Relaxed surfaces of Sm2O3 (C2/m)

Miller indices refer to the conventional cell with roughly a = 14.2 Å, b = 3.6 Å, c = 8.8 Å, beta = 100.0°. A slab's termination, or an adsorbate's site, needn't be the most stable one. Unless it was free, the lattice is the bulk crystal's, which may come from another functional.

A (20-1) slab (18 O and 12 Sm atoms), relaxed in r2SCAN:
30
Lattice="3.6139 0 0 1.8069 10.3617 0 0 0 26.2236" pbc="T T F"
O 3.614 1.241 7.819
O 3.614 8.152 7.795
Sm 1.807 9.331 8.432
Sm 1.807 2.27 8.647
O 1.807 4.704 8.748
Sm 3.614 6.124 8.914
O 1.807 7.582 9.994
O 1.807 0.103 10.061
O 3.614 2.88 10.306
O 3.614 5.666 11.274
Sm 1.807 4.193 11.419
Sm 3.614 0.959 11.573
Sm 3.614 8.034 11.564
O 1.807 9.233 12.41
O 1.807 2.006 12.524
O 1.807 4.515 13.7
O 3.614 7.65 13.814
Sm 3.614 5.563 14.651
Sm 1.807 8.849 14.659
Sm 1.807 2.328 14.804
O 3.614 0.856 14.949
O 3.614 3.641 15.918
O 1.807 6.419 16.163
O 3.614 9.301 16.229
Sm 3.614 0.398 17.31
O 1.807 1.817 17.476
Sm 1.807 4.252 17.577
Sm 3.614 7.553 17.792
O 3.614 5.281 18.405
O 1.807 8.732 18.429

A (20-1) slab with OH added as an adsorbate (1 H, 37 O and 24 Sm atoms, net moment 1 μB), relaxed in r2SCAN with the first 42 atoms held:
62
Lattice="7.2277 0 0 1.8069 10.3617 0 0 0 26.2236" pbc="T T F"
O 3.614 8.152 6.545
O 7.228 8.152 6.545
O 3.614 1.241 6.569
O 7.228 1.241 6.569
Sm 1.807 9.331 7.182
Sm 5.421 9.331 7.182
Sm 1.807 2.27 7.397
Sm 5.421 2.27 7.397
O 1.807 4.704 7.498
O 5.421 4.704 7.498
Sm 3.614 6.124 7.664
Sm 7.228 6.124 7.664
O 1.807 7.582 8.744
O 5.421 7.582 8.744
O 1.807 0.103 8.811
O 5.421 0.103 8.811
O 3.614 2.88 9.056
O 7.228 2.88 9.056
O 3.614 5.666 10.024
O 7.228 5.666 10.024
Sm 1.807 4.193 10.169
Sm 5.421 4.193 10.169
Sm 3.614 0.959 10.323
Sm 7.228 0.959 10.323
Sm 3.614 8.034 10.314
Sm 7.228 8.034 10.314
O 1.807 9.233 11.16
O 5.421 9.233 11.16
O 1.807 2.006 11.274
O 5.421 2.006 11.274
O 1.807 4.515 12.45
O 5.421 4.515 12.45
O 3.614 7.65 12.564
O 7.228 7.65 12.564
Sm 3.614 5.563 13.401
Sm 7.228 5.563 13.401
Sm 1.807 8.849 13.409
Sm 5.421 8.849 13.409
Sm 1.807 2.328 13.554
Sm 5.421 2.328 13.554
O 3.614 0.856 13.699
O 7.228 0.856 13.699
O 3.614 3.673 14.715
O 7.228 3.657 14.692
O 1.817 6.454 14.91
O 5.41 6.457 14.913
O 3.613 9.329 14.963
O 7.231 9.292 14.966
Sm 7.217 0.391 16.034
Sm 3.621 0.453 16.067
O 1.769 1.796 16.118
O 5.455 1.803 16.114
Sm 1.817 4.183 16.373
Sm 5.411 4.186 16.372
Sm 7.226 7.545 16.524
Sm 3.621 7.65 16.484
O 7.227 5.246 17.164
O 3.615 5.473 17.19
O 1.799 8.737 17.175
O 5.433 8.778 17.165
O 3.615 3.407 17.902
H 3.616 3.794 18.786

A (20-1) slab with OH added as an adsorbate (1 H, 37 O and 24 Sm atoms, net moment 1 μB), relaxed in r2SCAN with the first 42 atoms held:
62
Lattice="7.2277 0 0 1.8069 10.3617 0 0 0 26.2236" pbc="T T F"
O 3.614 8.152 6.545
O 7.228 8.152 6.545
O 3.614 1.241 6.569
O 7.228 1.241 6.569
Sm 1.807 9.331 7.182
Sm 5.421 9.331 7.182
Sm 1.807 2.27 7.397
Sm 5.421 2.27 7.397
O 1.807 4.704 7.498
O 5.421 4.704 7.498
Sm 3.614 6.124 7.664
Sm 7.228 6.124 7.664
O 1.807 7.582 8.744
O 5.421 7.582 8.744
O 1.807 0.103 8.811
O 5.421 0.103 8.811
O 3.614 2.88 9.056
O 7.228 2.88 9.056
O 3.614 5.666 10.024
O 7.228 5.666 10.024
Sm 1.807 4.193 10.169
Sm 5.421 4.193 10.169
Sm 3.614 0.959 10.323
Sm 7.228 0.959 10.323
Sm 3.614 8.034 10.314
Sm 7.228 8.034 10.314
O 1.807 9.233 11.16
O 5.421 9.233 11.16
O 1.807 2.006 11.274
O 5.421 2.006 11.274
O 1.807 4.515 12.45
O 5.421 4.515 12.45
O 3.614 7.65 12.564
O 7.228 7.65 12.564
Sm 3.614 5.563 13.401
Sm 7.228 5.563 13.401
Sm 1.807 8.849 13.409
Sm 5.421 8.849 13.409
Sm 1.807 2.328 13.554
Sm 5.421 2.328 13.554
O 3.614 0.856 13.699
O 7.228 0.856 13.699
O 3.601 3.64 14.688
O 7.231 3.656 14.669
O 1.807 6.447 14.912
O 5.438 6.466 14.894
O 3.593 9.323 14.982
O 7.236 9.301 14.994
Sm 7.144 0.292 16.037
Sm 3.615 0.448 16.1
O 1.656 1.824 16.101
O 5.47 1.794 16.116
Sm 5.41 4.202 16.365
Sm 1.855 4.276 16.372
Sm 7.196 7.517 16.537
Sm 3.619 7.578 16.535
O 3.657 5.372 17.125
O 7.222 5.256 17.172
O 1.773 8.691 17.205
O 5.427 8.777 17.178
O 3.09 2.388 17.636
H 2.599 2.161 18.436
